Relaxed point defects in Zr5RuSb2 (I4/mcm)

Each is one defect in a periodic cell, named by the atoms that it adds and removes. Nearby atoms may have rearranged, and its site needn't be the most stable one. Unless it was free, the lattice is the bulk crystal's, which may come from another functional.

One interstitial N atom (NRu8Sb16Zr40), relaxed in r2SCAN with the lattice free:
65
Lattice="0 0 -11.3604 -0.0031 11.103 5.6802 11.103 -0.0031 -5.6802" pbc="T T T"
Ru 11.023 0.151 -15.613
Sb 7.374 1.777 -14.194
Zr 10.31 2.289 -14.194
Zr 5.544 0.004 -12.778
Ru 11.023 0.151 -12.776
Zr 8.832 0.787 -11.374
Zr 6.405 3.242 -11.388
Zr 7.827 6.341 -11.381
Zr 10.308 8.822 -11.381
Sb 3.769 1.78 -11.268
Sb 9.316 3.728 -11.285
Ru 5.395 5.629 -9.933
Zr 2.253 0.771 -8.514
Sb 7.366 1.866 -8.514
Zr 10.273 2.301 -8.514
Zr 4.778 3.296 -8.514
Sb 1.825 3.723 -8.514
Zr 7.906 4.727 -8.514
Zr 3.256 6.342 -8.514
Sb 9.316 7.332 -8.514
Zr 6.385 7.767 -8.514
Sb 3.768 9.278 -8.514
Zr 8.881 10.264 -8.514
Zr 0.018 5.53 -7.081
Ru 5.395 5.629 -7.095
Sb 7.399 9.25 -5.952
Sb 3.769 1.78 -5.761
Zr 8.832 0.787 -5.654
Zr 0.824 2.242 -5.667
Sb 9.316 3.728 -5.743
Zr 3.306 4.725 -5.667
Zr 4.758 7.82 -5.694
Zr 2.303 10.247 -5.708
Zr 6.405 3.242 -5.64
Zr 7.827 6.341 -5.648
Sb 1.817 7.336 -5.605
Zr 10.308 8.822 -5.648
Zr 5.544 0.004 -4.25
Zr 5.644 11.005 -4.259
Ru 5.647 5.351 -4.247
Zr 0.004 5.544 -4.231
Zr 2.322 0.826 -2.834
Zr 4.723 3.227 -2.834
Sb 1.815 3.734 -2.834
Zr 7.845 4.73 -2.834
Zr 3.244 6.378 -2.834
Sb 9.315 7.334 -2.834
Zr 6.364 7.846 -2.834
Zr 0.818 8.746 -2.834
Sb 3.679 9.286 -2.834
N 6.794 9.854 -2.834
Zr 8.802 10.285 -2.834
Ru 5.647 5.351 -1.421
Zr 0.004 5.544 -1.437
Zr 5.644 11.005 -1.409
Sb 1.817 7.336 -0.063
Zr 0.824 2.242 -0.001
Zr 3.306 4.725 -0.001
Zr 4.758 7.82 0.026
Zr 2.303 10.247 0.04
Sb 7.399 9.25 0.284
Zr 0.018 5.53 1.413
Ru 0.195 11.004 1.433
Zr 0.816 8.807 2.846
Ru 0.195 11.004 4.259
